Relaxed structures from a DFT study of Sc(acac)3 adsorbed on Sc/Si-terminated ScSi(010) (axes c < a < b)

They can include metastable forms and reference structures, such as a clean host or a free molecule. Learned potentials proposed many of the starting structures, and made any amorphous part.

A slab (C15H21O6Sc45Si44), relaxed in rev-vdW-DF2 with the first 44 atoms held:
131
Lattice="13.552 0 0 -4.034 11.804 0 0 0 27.5" pbc="T T F"
Sc 0.741 0.536 6
Sc 8.998 1.61 6
Sc 3.703 2.683 6
Sc 11.96 3.756 6
Sc 6.666 4.829 6
Sc 1.371 5.902 6
Sc 9.628 6.975 6
Sc 4.334 8.048 6
Sc -0.961 9.121 6
Sc 7.296 10.194 6
Sc 2.001 11.267 6
Si 3.388 0 6.562
Si 11.645 1.073 6.562
Si 6.35 2.146 6.562
Si 1.056 3.219 6.562
Si 9.313 4.292 6.562
Si 4.018 5.365 6.562
Si -1.276 6.439 6.562
Si 6.981 7.512 6.562
Si 1.686 8.585 6.562
Si 9.943 9.658 6.562
Si 4.649 10.731 6.562
Si 10.164 0 8.182
Si 4.869 1.073 8.182
Si -0.425 2.146 8.182
Si 7.832 3.219 8.182
Si 2.537 4.292 8.182
Si 10.794 5.365 8.182
Si 5.5 6.439 8.182
Si 0.205 7.512 8.182
Si 8.462 8.585 8.182
Si 3.167 9.658 8.182
Si -2.127 10.731 8.182
Sc 7.517 0.536 8.744
Sc 2.222 1.61 8.744
Sc 10.479 2.683 8.744
Sc 5.184 3.756 8.744
Sc -0.11 4.829 8.744
Sc 8.147 5.902 8.744
Sc 2.852 6.975 8.744
Sc -2.442 8.048 8.744
Sc 5.815 9.121 8.744
Sc 0.52 10.194 8.744
Sc 8.777 11.267 8.744
Sc 4.863 1.073 10.939
Sc -0.412 2.143 10.93
Sc 2.544 4.294 10.94
Sc 10.794 5.377 10.939
Sc 5.494 6.435 10.942
Sc 8.456 8.589 10.936
Sc 3.168 9.646 10.925
Sc -2.128 10.737 10.947
Sc 6.134 11.795 10.939
Sc 7.82 3.22 10.95
Sc 0.199 7.506 10.951
Si 7.514 0.525 11.488
Si 2.225 1.612 11.508
Si 10.484 2.683 11.458
Si 5.187 3.753 11.523
Si -0.1 4.831 11.488
Si 8.137 5.899 11.501
Si 2.844 6.974 11.506
Si -2.44 8.054 11.51
Si 5.812 9.127 11.52
Si 0.512 10.183 11.47
Si 8.774 11.27 11.514
Si 9.013 1.622 13.05
Si 11.965 3.744 13.029
Si 1.994 11.236 13.041
Si 9.608 6.994 13.115
Si 0.762 0.524 13.156
Si 3.686 2.693 13.158
Si 6.67 4.814 13.167
Si 1.364 5.906 13.175
Si 4.333 8.052 13.161
Si -0.953 9.122 13.182
Si 7.285 10.204 13.168
Sc 3.462 0.015 13.623
Sc 1.031 3.218 13.605
Sc 4.014 5.374 13.577
Sc 6.978 7.507 13.579
Sc 1.703 8.614 13.6
Sc 9.937 9.659 13.576
Sc 11.648 1.11 13.704
Sc 9.361 4.313 13.718
Sc -1.33 6.38 13.734
Sc 6.315 2.05 13.778
Sc 4.597 10.755 13.765
H -0.336 3.622 15.629
O -1.876 5.884 15.626
H 0.367 1.929 15.683
Sc 9.023 1.649 15.819
O 11.295 1.619 15.758
O 6.993 1.916 15.753
O 9.325 3.906 15.772
O 4.572 11.422 15.779
C 5.928 1.036 16.022
H 4.468 2.624 16.325
C -0.168 2.714 16.266
H 4.259 8.8 16.314
C 3.421 10.807 16.252
C 2.228 11.493 16.369
H 6.861 4.593 16.525
C 12.033 2.213 16.684
C 8.983 4.812 16.688
C 11.075 6.293 16.698
C 4.826 1.708 16.819
H -1.58 8.236 16.835
H 1.404 10.912 16.799
H 3.96 1.036 16.939
C 3.677 9.494 16.942
H 0.448 3.008 17.125
C 9.814 5.846 17.134
H 2.732 9.001 17.219
C 7.636 4.62 17.313
C -1.756 7.357 17.481
O 9.342 1.767 17.838
H 5.178 1.985 17.834
H 7.589 3.64 17.817
H -0.761 6.983 17.778
H 4.258 9.659 17.868
C 11.613 2.441 17.996
H 7.401 5.415 18.032
H 9.407 6.403 17.98
H -2.302 7.67 18.379
C 10.34 2.187 18.537
H 12.352 2.88 18.666
C 10.074 2.417 19.998
H 9.236 3.123 20.113
H 9.758 1.472 20.469
H 10.951 2.806 20.529

A slab (C15H21O6Sc45Si44), relaxed in rev-vdW-DF2 with the first 44 atoms held:
131
Lattice="13.552 0 0 -4.034 11.804 0 0 0 27.5" pbc="T T F"
Sc 0.741 0.536 6
Sc 8.998 1.61 6
Sc 3.703 2.683 6
Sc 11.96 3.756 6
Sc 6.666 4.829 6
Sc 1.371 5.902 6
Sc 9.628 6.975 6
Sc 4.334 8.048 6
Sc -0.961 9.121 6
Sc 7.296 10.194 6
Sc 2.001 11.267 6
Si 3.388 0 6.562
Si 11.645 1.073 6.562
Si 6.35 2.146 6.562
Si 1.056 3.219 6.562
Si 9.313 4.292 6.562
Si 4.018 5.365 6.562
Si -1.276 6.439 6.562
Si 6.981 7.512 6.562
Si 1.686 8.585 6.562
Si 9.943 9.658 6.562
Si 4.649 10.731 6.562
Si 10.164 0 8.182
Si 4.869 1.073 8.182
Si -0.425 2.146 8.182
Si 7.832 3.219 8.182
Si 2.537 4.292 8.182
Si 10.794 5.365 8.182
Si 5.5 6.439 8.182
Si 0.205 7.512 8.182
Si 8.462 8.585 8.182
Si 3.167 9.658 8.182
Si -2.127 10.731 8.182
Sc 7.517 0.536 8.744
Sc 2.222 1.61 8.744
Sc 10.479 2.683 8.744
Sc 5.184 3.756 8.744
Sc -0.11 4.829 8.744
Sc 8.147 5.902 8.744
Sc 2.852 6.975 8.744
Sc -2.442 8.048 8.744
Sc 5.815 9.121 8.744
Sc 0.52 10.194 8.744
Sc 8.777 11.267 8.744
Sc 10.163 0.015 10.931
Sc -0.424 2.147 10.938
Sc 7.837 3.21 10.928
Sc 10.799 5.369 10.943
Sc 5.5 6.42 10.924
Sc 3.141 9.664 10.915
Sc 4.866 1.068 10.95
Sc 2.555 4.298 10.959
Sc 0.201 7.509 10.953
Sc 8.47 8.577 10.957
Sc -2.126 10.73 10.951
Si 5.812 9.132 11.416
Si 7.516 0.529 11.497
Si 2.228 1.622 11.493
Si 10.491 2.681 11.508
Si 5.18 3.748 11.518
Si -0.095 4.825 11.503
Si 8.155 5.9 11.502
Si 2.838 6.965 11.495
Si -2.446 8.052 11.54
Si 0.508 10.182 11.523
Si 8.781 11.272 11.514
Si 4.335 8.097 12.944
Si 7.245 10.174 13.029
Si 0.749 0.555 13.086
Si 9.012 1.606 13.119
Si 6.684 4.793 13.1
Si 1.976 11.263 13.129
Si 3.71 2.723 13.208
Si 11.965 3.74 13.168
Si 1.395 5.882 13.154
Si 9.606 6.976 13.168
Si -0.944 9.111 13.179
Sc 3.332 0 13.618
Sc 6.37 2.123 13.589
Sc 1.049 3.198 13.608
Sc 9.316 4.282 13.571
Sc -1.269 6.42 13.584
Sc 6.823 7.463 13.742
Sc 4.611 10.745 13.698
Sc 11.671 1.019 13.801
Sc 4.167 5.563 13.838
Sc 1.8 8.567 13.793
Sc 9.924 9.715 13.828
O 2.643 8.298 15.602
C 5.682 6.845 15.724
O 6.217 8.151 15.656
O 11.603 0.292 15.764
H 7.774 1.545 15.842
O 9.097 9.718 15.762
Sc 7.073 9.999 15.847
O 5.008 10.944 15.8
H 6.607 0.186 15.91
H 7.693 6.038 16.006
C 4.296 6.554 16.145
C 3.025 7.135 16.119
C -3.369 10.561 16.073
C 12.754 0.835 16.312
H 1.016 6.358 16.273
H -1.958 8.926 16.346
C 0.363 0.108 16.448
H 12.018 2.884 16.358
C 7.381 0.725 16.489
H 6.397 4.911 16.461
C 6.689 5.973 16.469
H 4.273 5.624 16.728
C 4.492 11.618 16.802
H 1.195 0.647 16.917
C 1.921 6.449 16.898
C -2.303 9.833 16.867
C 12.53 2.153 17.006
H -1.422 10.474 17.026
H -0.071 2.593 17.343
H 2.205 5.451 17.26
H 6.939 1.161 17.392
H 6.796 6.315 17.517
H 1.658 7.077 17.765
H 11.886 2.012 17.895
H -2.688 9.522 17.859
O 6.836 10.133 17.893
C 4.946 11.554 18.121
C 6.036 10.813 18.621
H 8.414 0.331 18.847
C 6.318 10.804 20.099
H 7.343 11.168 20.274
H 6.283 9.767 20.466
H 5.61 11.415 20.67

A slab (C15H21O6Sc45Si44), relaxed in rev-vdW-DF2 with the first 44 atoms held:
131
Lattice="13.552 0 0 -4.034 11.804 0 0 0 27.5" pbc="T T F"
Sc 0.741 0.536 6
Sc 8.998 1.61 6
Sc 3.703 2.683 6
Sc 11.96 3.756 6
Sc 6.666 4.829 6
Sc 1.371 5.902 6
Sc 9.628 6.975 6
Sc 4.334 8.048 6
Sc -0.961 9.121 6
Sc 7.296 10.194 6
Sc 2.001 11.267 6
Si 3.388 0 6.562
Si 11.645 1.073 6.562
Si 6.35 2.146 6.562
Si 1.056 3.219 6.562
Si 9.313 4.292 6.562
Si 4.018 5.365 6.562
Si -1.276 6.439 6.562
Si 6.981 7.512 6.562
Si 1.686 8.585 6.562
Si 9.943 9.658 6.562
Si 4.649 10.731 6.562
Si 10.164 0 8.182
Si 4.869 1.073 8.182
Si -0.425 2.146 8.182
Si 7.832 3.219 8.182
Si 2.537 4.292 8.182
Si 10.794 5.365 8.182
Si 5.5 6.439 8.182
Si 0.205 7.512 8.182
Si 8.462 8.585 8.182
Si 3.167 9.658 8.182
Si -2.127 10.731 8.182
Sc 7.517 0.536 8.744
Sc 2.222 1.61 8.744
Sc 10.479 2.683 8.744
Sc 5.184 3.756 8.744
Sc -0.11 4.829 8.744
Sc 8.147 5.902 8.744
Sc 2.852 6.975 8.744
Sc -2.442 8.048 8.744
Sc 5.815 9.121 8.744
Sc 0.52 10.194 8.744
Sc 8.777 11.267 8.744
Sc 10.17 0.011 10.932
Sc 4.871 1.068 10.926
Sc 7.833 3.232 10.938
Sc 10.781 5.364 10.949
Sc 0.192 7.513 10.928
Sc 8.48 8.581 10.92
Sc 3.173 9.669 10.944
Sc -2.118 10.726 10.944
Sc -0.432 2.143 10.965
Sc 2.532 4.287 10.952
Sc 5.493 6.427 10.954
Si 7.515 0.541 11.508
Si 2.209 1.601 11.499
Si 10.488 2.685 11.516
Si 5.189 3.764 11.501
Si -0.134 4.816 11.487
Si 8.132 5.909 11.522
Si 2.851 6.981 11.475
Si -2.441 8.047 11.508
Si 5.823 9.119 11.47
Si 0.534 10.19 11.515
Si 8.795 11.274 11.474
Si 1.338 5.942 13.012
Si 7.328 10.177 13.009
Si 8.983 1.635 13.126
Si 3.733 2.647 13.073
Si 4.336 8.041 13.063
Si 0.721 0.555 13.197
Si 11.969 3.728 13.213
Si 6.63 4.847 13.177
Si 9.633 6.977 13.168
Si -0.962 9.13 13.159
Si 2.019 11.263 13.162
Sc 3.394 0.003 13.57
Sc 6.346 2.15 13.577
Sc 9.301 4.296 13.579
Sc -1.267 6.435 13.6
Sc 9.919 9.669 13.597
Sc 11.554 0.961 13.684
Sc 1.143 3.3 13.699
Sc 6.994 7.56 13.734
Sc 1.708 8.56 13.723
Sc 4.767 10.774 13.744
Sc 3.867 5.314 13.871
O 2.331 4.128 15.315
H 0.23 6.145 15.69
O 6.536 8.051 15.744
O 4.787 10.222 15.741
O 4.39 5.989 15.833
H -0.464 7.818 15.799
O 2.171 8.116 15.784
Sc 4.436 8.217 15.837
C 5.931 11.036 15.922
H 9.152 7.675 16.243
H 8.809 1.038 16.291
C 7.419 8.989 16.261
C 7.126 10.324 16.334
H 1.661 1.794 16.436
C 0.094 7.035 16.357
C 2.636 3.702 16.511
C 9.63 0.463 16.746
C 1.456 7.533 16.738
H 10.501 1.138 16.825
C 4.662 5.141 16.822
H 6.783 5.324 16.834
H 7.903 10.947 16.792
C 8.63 8.379 16.915
C 1.71 2.682 17.098
H 0.684 3.09 17.151
C 3.802 4.103 17.182
H -0.492 6.728 17.232
H 9.34 9.157 17.235
C 5.944 5.377 17.55
H 9.327 0.184 17.775
H 8.336 7.803 17.811
O 4.141 8.11 17.855
H 5.963 6.396 17.972
C 1.909 7.321 18.041
H 2.014 2.36 18.102
H 4.056 3.558 18.092
H 6.1 4.641 18.349
C 3.178 7.629 18.565
H 1.195 6.866 18.726
C 3.473 7.415 20.023
H 4.379 6.798 20.132
H 3.69 8.384 20.501
H 2.641 6.935 20.553

A slab (C15H21O6Sc45Si44), relaxed in rev-vdW-DF2 with the first 44 atoms held:
131
Lattice="13.552 0 0 -4.034 11.804 0 0 0 27.5" pbc="T T F"
Sc 0.741 0.536 6
Sc 8.998 1.61 6
Sc 3.703 2.683 6
Sc 11.96 3.756 6
Sc 6.666 4.829 6
Sc 1.371 5.902 6
Sc 9.628 6.975 6
Sc 4.334 8.048 6
Sc -0.961 9.121 6
Sc 7.296 10.194 6
Sc 2.001 11.267 6
Si 3.388 0 6.562
Si 11.645 1.073 6.562
Si 6.35 2.146 6.562
Si 1.056 3.219 6.562
Si 9.313 4.292 6.562
Si 4.018 5.365 6.562
Si -1.276 6.439 6.562
Si 6.981 7.512 6.562
Si 1.686 8.585 6.562
Si 9.943 9.658 6.562
Si 4.649 10.731 6.562
Si 10.164 0 8.182
Si 4.869 1.073 8.182
Si -0.425 2.146 8.182
Si 7.832 3.219 8.182
Si 2.537 4.292 8.182
Si 10.794 5.365 8.182
Si 5.5 6.439 8.182
Si 0.205 7.512 8.182
Si 8.462 8.585 8.182
Si 3.167 9.658 8.182
Si -2.127 10.731 8.182
Sc 7.517 0.536 8.744
Sc 2.222 1.61 8.744
Sc 10.479 2.683 8.744
Sc 5.184 3.756 8.744
Sc -0.11 4.829 8.744
Sc 8.147 5.902 8.744
Sc 2.852 6.975 8.744
Sc -2.442 8.048 8.744
Sc 5.815 9.121 8.744
Sc 0.52 10.194 8.744
Sc 8.777 11.267 8.744
Sc 4.848 1.082 10.921
Sc -0.425 2.146 10.948
Sc 7.812 3.229 10.945
Sc 10.792 5.377 10.93
Sc 5.498 6.426 10.943
Sc 8.464 8.584 10.945
Sc 3.177 9.635 10.911
Sc -2.127 10.733 10.949
Sc 2.532 4.293 10.957
Sc 0.222 7.514 10.96
Sc 6.147 11.797 10.958
Si 7.535 0.553 11.411
Si 2.211 1.602 11.511
Si 10.471 2.693 11.501
Si 5.183 3.742 11.518
Si -0.107 4.847 11.491
Si 8.146 5.889 11.518
Si 2.844 6.978 11.535
Si -2.427 8.049 11.511
Si 5.824 9.118 11.51
Si 0.498 10.17 11.454
Si 8.781 11.265 11.531
Si 2.029 11.27 12.859
Si 8.945 1.609 13.043
Si 3.654 2.706 13.112
Si 11.951 3.792 13.062
Si 4.343 8.033 13.129
Si 0.782 0.52 13.165
Si 6.668 4.78 13.158
Si 1.366 5.948 13.221
Si 9.629 6.96 13.169
Si -0.933 9.12 13.165
Si 7.281 10.195 13.171
Sc 0.956 3.208 13.649
Sc 4.026 5.358 13.596
Sc -1.283 6.428 13.61
Sc 6.979 7.489 13.576
Sc 9.951 9.643 13.58
Sc 3.545 0.024 13.728
Sc 4.524 10.717 13.726
Sc 11.686 1.146 13.787
Sc 9.33 4.255 13.775
Sc 1.795 8.827 13.819
Sc 6.194 1.958 13.933
O 4.951 0.634 15.293
O 4.053 11.47 15.642
O 9.55 3.597 15.746
O 10.998 1.192 15.75
C 3.327 10.28 15.799
Sc 8.992 1.508 15.864
O 6.982 2.475 15.919
H -1.352 11.165 15.856
C 0.864 11.213 15.863
C 12.131 2.005 16.002
H 5.47 4.713 15.95
H 4.462 3.251 16.146
C 1.902 10.298 16.061
H 5.124 9.119 16.193
H -0.095 0.307 16.303
C 10.692 4.08 16.364
H 10.089 6.168 16.359
C 11.843 3.351 16.463
C -0.478 10.953 16.518
C 4.124 9.287 16.628
H 1.576 9.423 16.641
C 5.206 3.891 16.653
H 3.623 8.308 16.681
C -0.382 1.244 16.806
H 0.536 1.843 16.932
C 6.456 3.113 16.93
H -0.589 9.914 16.855
H -0.881 3.849 16.98
C 10.488 5.402 17.05
H -0.606 11.635 17.377
H 11.426 5.773 17.487
H 4.771 4.319 17.564
H 4.271 9.67 17.657
H 12.787 0.986 17.814
O 8.838 1.661 17.921
H 9.744 5.301 17.862
C 6.993 3.126 18.22
C 8.119 2.409 18.669
H 6.456 3.717 18.961
C 8.536 2.493 20.112
H 9.56 2.895 20.164
H 8.571 1.481 20.541
H 7.867 3.122 20.711
